Relaxed structures from a DFT study of CH3CH2O adsorbed on Ni(111)

They can include metastable forms and reference structures, such as a clean host or a free molecule. Learned potentials proposed many of the starting structures, and made any amorphous part.

A slab (C2H5Ni64O, net moment 40 μB), relaxed in rev-vdW-DF2 with the first 32 atoms held:
72
Lattice="9.8909 0 0 -4.9455 8.5658 0 0 0 22.5" pbc="T T F"
Ni 0 0 6
Ni 2.473 0 6
Ni 4.946 0 6
Ni 7.418 0 6
Ni -1.236 2.141 6
Ni 1.236 2.141 6
Ni 3.709 2.141 6
Ni 6.182 2.141 6
Ni -2.473 4.283 6
Ni 0 4.283 6
Ni 2.473 4.283 6
Ni 4.946 4.283 6
Ni -3.709 6.424 6
Ni -1.236 6.424 6
Ni 1.236 6.424 6
Ni 3.709 6.424 6
Ni 0 1.428 8.019
Ni 2.473 1.428 8.019
Ni 4.946 1.428 8.019
Ni 7.418 1.428 8.019
Ni -1.236 3.569 8.019
Ni 1.236 3.569 8.019
Ni 3.709 3.569 8.019
Ni 6.182 3.569 8.019
Ni -2.473 5.71 8.019
Ni 0 5.71 8.019
Ni 2.473 5.71 8.019
Ni 4.946 5.71 8.019
Ni -3.709 7.852 8.019
Ni -1.236 7.852 8.019
Ni 1.236 7.852 8.019
Ni 3.709 7.852 8.019
Ni 1.237 0.71 10.026
Ni 3.715 0.71 10.026
Ni 6.186 0.711 10.025
Ni 8.656 0.711 10.025
Ni 0.002 2.852 10.027
Ni 2.477 2.853 10.033
Ni 4.952 2.852 10.026
Ni -1.236 4.997 10.038
Ni 1.24 4.997 10.026
Ni 3.712 4.998 10.026
Ni 6.189 4.997 10.036
Ni -2.469 7.132 10.037
Ni 2.476 7.138 10.024
Ni 7.423 2.872 10.058
Ni -0.013 7.126 10.059
Ni 4.965 7.128 10.058
Ni 2.474 0.042 12.008
Ni 4.957 0.01 12.027
Ni 9.883 0.011 12.027
Ni -1.226 2.125 12.027
Ni 1.241 2.14 12.031
Ni 3.713 2.139 12.031
Ni 6.179 2.126 12.026
Ni 0.043 4.258 12.01
Ni 2.476 4.279 12.03
Ni 4.91 4.261 12.006
Ni 1.256 6.424 12.027
Ni 3.696 6.426 12.025
Ni 2.475 8.565 12.027
Ni 7.423 4.222 12.09
Ni -1.181 6.449 12.091
Ni 6.133 6.453 12.087
O -2.472 5.711 13.351
C -2.483 5.718 14.801
H 6.119 3.991 14.987
H 5.258 5.558 14.982
H -1.566 5.204 15.13
H -2.432 6.773 15.116
C 6.164 5.037 15.328
H 6.172 5.045 16.429

A slab (C2H5Ni64O, net moment 40 μB), relaxed in rev-vdW-DF2 with the first 32 atoms held:
72
Lattice="9.8909 0 0 -4.9455 8.5658 0 0 0 22.5" pbc="T T F"
Ni 0 0 6
Ni 2.473 0 6
Ni 4.946 0 6
Ni 7.418 0 6
Ni -1.236 2.141 6
Ni 1.236 2.141 6
Ni 3.709 2.141 6
Ni 6.182 2.141 6
Ni -2.473 4.283 6
Ni 0 4.283 6
Ni 2.473 4.283 6
Ni 4.946 4.283 6
Ni -3.709 6.424 6
Ni -1.236 6.424 6
Ni 1.236 6.424 6
Ni 3.709 6.424 6
Ni 0 1.428 8.019
Ni 2.473 1.428 8.019
Ni 4.946 1.428 8.019
Ni 7.418 1.428 8.019
Ni -1.236 3.569 8.019
Ni 1.236 3.569 8.019
Ni 3.709 3.569 8.019
Ni 6.182 3.569 8.019
Ni -2.473 5.71 8.019
Ni 0 5.71 8.019
Ni 2.473 5.71 8.019
Ni 4.946 5.71 8.019
Ni -3.709 7.852 8.019
Ni -1.236 7.852 8.019
Ni 1.236 7.852 8.019
Ni 3.709 7.852 8.019
Ni 1.243 0.711 10.026
Ni 6.184 0.71 10.026
Ni 8.659 0.711 10.033
Ni 0.004 2.857 10.026
Ni 2.481 2.855 10.037
Ni 4.946 2.855 10.037
Ni 7.422 2.856 10.026
Ni -1.232 4.997 10.024
Ni 3.713 4.99 10.037
Ni -2.468 7.136 10.025
Ni 0.002 7.135 10.024
Ni 2.474 7.135 10.026
Ni 4.952 7.134 10.026
Ni 3.714 0.731 10.058
Ni 1.256 4.986 10.059
Ni 6.17 4.985 10.058
Ni -1.232 2.138 12.03
Ni 1.202 2.119 12.008
Ni 6.225 2.117 12.008
Ni -2.452 4.283 12.025
Ni -0.012 4.284 12.027
Ni -3.696 6.435 12.027
Ni -1.234 6.423 12.027
Ni 1.23 6.435 12.027
Ni 3.711 6.466 12.007
Ni 0.011 8.548 12.026
Ni -4.941 8.563 12.032
Ni -2.475 8.55 12.027
Ni 2.478 8.564 12.03
Ni 3.716 2.08 12.09
Ni 2.425 4.311 12.088
Ni 5.002 4.309 12.088
O 3.712 3.57 13.351
C 3.706 3.579 14.801
H 4.987 1.849 15.006
H 5.853 3.412 15.001
H 2.784 3.068 15.12
H 3.654 4.635 15.113
C 4.942 2.896 15.342
H 4.925 2.91 16.442

A slab (C2H5Ni64O, net moment 40 μB), relaxed in rev-vdW-DF2 with the first 32 atoms held:
72
Lattice="9.8909 0 0 -4.9455 8.5658 0 0 0 22.5" pbc="T T F"
Ni 0 0 6
Ni 2.473 0 6
Ni 4.946 0 6
Ni 7.418 0 6
Ni -1.236 2.141 6
Ni 1.236 2.141 6
Ni 3.709 2.141 6
Ni 6.182 2.141 6
Ni -2.473 4.283 6
Ni 0 4.283 6
Ni 2.473 4.283 6
Ni 4.946 4.283 6
Ni -3.709 6.424 6
Ni -1.236 6.424 6
Ni 1.236 6.424 6
Ni 3.709 6.424 6
Ni 0 1.428 8.019
Ni 2.473 1.428 8.019
Ni 4.946 1.428 8.019
Ni 7.418 1.428 8.019
Ni -1.236 3.569 8.019
Ni 1.236 3.569 8.019
Ni 3.709 3.569 8.019
Ni 6.182 3.569 8.019
Ni -2.473 5.71 8.019
Ni 0 5.71 8.019
Ni 2.473 5.71 8.019
Ni 4.946 5.71 8.019
Ni -3.709 7.852 8.019
Ni -1.236 7.852 8.019
Ni 1.236 7.852 8.019
Ni 3.709 7.852 8.019
Ni 1.24 0.707 10.037
Ni 6.186 0.714 10.024
Ni 0.001 2.852 10.026
Ni 2.479 2.851 10.026
Ni 4.95 2.853 10.025
Ni 7.42 2.852 10.024
Ni -1.234 4.993 10.026
Ni 1.241 4.994 10.033
Ni 3.716 4.994 10.026
Ni -2.473 7.138 10.037
Ni 0.004 7.138 10.026
Ni 2.476 7.14 10.026
Ni 4.953 7.138 10.037
Ni 3.697 0.702 10.058
Ni 8.674 0.703 10.059
Ni 6.186 5.014 10.059
Ni 4.966 0 12.025
Ni 7.406 0.001 12.027
Ni 6.184 2.14 12.027
Ni -1.243 2.152 12.027
Ni 1.238 2.183 12.007
Ni 3.722 2.152 12.027
Ni -2.462 4.266 12.026
Ni 0.005 4.281 12.03
Ni 2.477 4.28 12.032
Ni 4.943 4.268 12.027
Ni -1.193 6.4 12.008
Ni 1.241 6.421 12.03
Ni 3.674 6.402 12.008
Ni 2.529 0.026 12.088
Ni 9.843 0.028 12.088
Ni 6.189 6.364 12.091
O -3.707 7.854 13.351
C -3.713 7.867 14.801
H -2.413 6.151 15.01
H -1.565 7.724 15.003
H 1.169 0.356 15.111
H 5.261 7.346 15.121
C -2.469 7.198 15.344
H -2.488 7.213 16.444

A slab (C2H5Ni64O, net moment 40.2 μB), relaxed in rev-vdW-DF2 with the first 32 atoms held:
72
Lattice="9.8909 0 0 -4.9455 8.5658 0 0 0 22.5" pbc="T T F"
Ni 0 0 6
Ni 2.473 0 6
Ni 4.946 0 6
Ni 7.418 0 6
Ni -1.236 2.141 6
Ni 1.236 2.141 6
Ni 3.709 2.141 6
Ni 6.182 2.141 6
Ni -2.473 4.283 6
Ni 0 4.283 6
Ni 2.473 4.283 6
Ni 4.946 4.283 6
Ni -3.709 6.424 6
Ni -1.236 6.424 6
Ni 1.236 6.424 6
Ni 3.709 6.424 6
Ni 0 1.428 8.019
Ni 2.473 1.428 8.019
Ni 4.946 1.428 8.019
Ni 7.418 1.428 8.019
Ni -1.236 3.569 8.019
Ni 1.236 3.569 8.019
Ni 3.709 3.569 8.019
Ni 6.182 3.569 8.019
Ni -2.473 5.71 8.019
Ni 0 5.71 8.019
Ni 2.473 5.71 8.019
Ni 4.946 5.71 8.019
Ni -3.709 7.852 8.019
Ni -1.236 7.852 8.019
Ni 1.236 7.852 8.019
Ni 3.709 7.852 8.019
Ni 1.241 0.711 10.029
Ni 3.712 0.714 10.02
Ni 6.185 0.711 10.029
Ni 8.659 0.712 10.029
Ni 0.004 2.853 10.029
Ni 2.475 2.864 10.046
Ni 4.952 2.864 10.045
Ni 7.423 2.853 10.03
Ni -1.232 4.995 10.029
Ni 1.248 4.988 10.044
Ni 3.713 4.995 10.028
Ni 6.177 4.987 10.045
Ni -2.471 7.135 10.02
Ni 0.006 7.135 10.021
Ni 2.486 7.133 10.044
Ni 4.939 7.131 10.046
Ni 0.007 0.009 12.027
Ni 7.419 0.012 12.025
Ni -1.231 2.139 12.034
Ni 1.232 2.13 12.027
Ni 3.715 2.097 12.01
Ni 6.197 2.13 12.028
Ni -2.455 4.276 12.028
Ni -0.01 4.277 12.025
Ni -3.668 6.441 12.009
Ni -1.233 6.424 12.025
Ni 1.202 6.444 12.007
Ni -2.469 8.564 12.025
Ni 0.002 8.563 12.025
Ni 2.442 4.263 12.094
Ni 4.987 4.259 12.099
Ni 3.711 6.461 12.093
O 3.716 4.993 13.389
C 3.716 4.994 14.838
H 1.571 5.201 15.025
H 2.466 6.749 15.024
H 3.749 3.941 15.159
H 4.646 5.493 15.158
C 2.489 5.703 15.368
H 2.5 5.697 16.468

A slab (C2H5Ni64O, net moment 40.2 μB), relaxed in rev-vdW-DF2 with the first 32 atoms held:
72
Lattice="9.8909 0 0 -4.9455 8.5658 0 0 0 22.5" pbc="T T F"
Ni 0 0 6
Ni 2.473 0 6
Ni 4.946 0 6
Ni 7.418 0 6
Ni -1.236 2.141 6
Ni 1.236 2.141 6
Ni 3.709 2.141 6
Ni 6.182 2.141 6
Ni -2.473 4.283 6
Ni 0 4.283 6
Ni 2.473 4.283 6
Ni 4.946 4.283 6
Ni -3.709 6.424 6
Ni -1.236 6.424 6
Ni 1.236 6.424 6
Ni 3.709 6.424 6
Ni 0 1.428 8.019
Ni 2.473 1.428 8.019
Ni 4.946 1.428 8.019
Ni 7.418 1.428 8.019
Ni -1.236 3.569 8.019
Ni 1.236 3.569 8.019
Ni 3.709 3.569 8.019
Ni 6.182 3.569 8.019
Ni -2.473 5.71 8.019
Ni 0 5.71 8.019
Ni 2.473 5.71 8.019
Ni 4.946 5.71 8.019
Ni -3.709 7.852 8.019
Ni -1.236 7.852 8.019
Ni 1.236 7.852 8.019
Ni 3.709 7.852 8.019
Ni 1.241 0.712 10.03
Ni 3.714 0.711 10.029
Ni 6.186 0.714 10.021
Ni 8.658 0.711 10.029
Ni 0.005 2.853 10.029
Ni 2.477 2.853 10.029
Ni 4.949 2.864 10.044
Ni 7.425 2.864 10.043
Ni -1.24 4.987 10.045
Ni 1.241 4.995 10.029
Ni 3.722 4.987 10.047
Ni 6.186 4.995 10.028
Ni -2.479 7.131 10.045
Ni 0.002 7.135 10.02
Ni 2.479 7.135 10.02
Ni 4.96 7.133 10.046
Ni 0.001 0.011 12.027
Ni 2.481 0.009 12.027
Ni -1.22 2.13 12.026
Ni 1.242 2.139 12.034
Ni 3.705 2.131 12.026
Ni 6.189 2.097 12.008
Ni 0.019 4.276 12.027
Ni 2.464 4.277 12.027
Ni -1.194 6.441 12.009
Ni 1.241 6.425 12.025
Ni 3.676 6.444 12.01
Ni 0.004 8.563 12.025
Ni 2.476 8.562 12.025
Ni -2.429 4.26 12.095
Ni 4.915 4.264 12.096
Ni -3.708 6.46 12.095
O 6.195 4.994 13.39
C 6.216 4.988 14.838
H 5.397 2.995 15.029
H 7.183 3.062 15.012
H -2.794 5.574 15.148
H 5.306 5.512 15.173
C 6.273 3.571 15.365
H 6.283 3.582 16.465
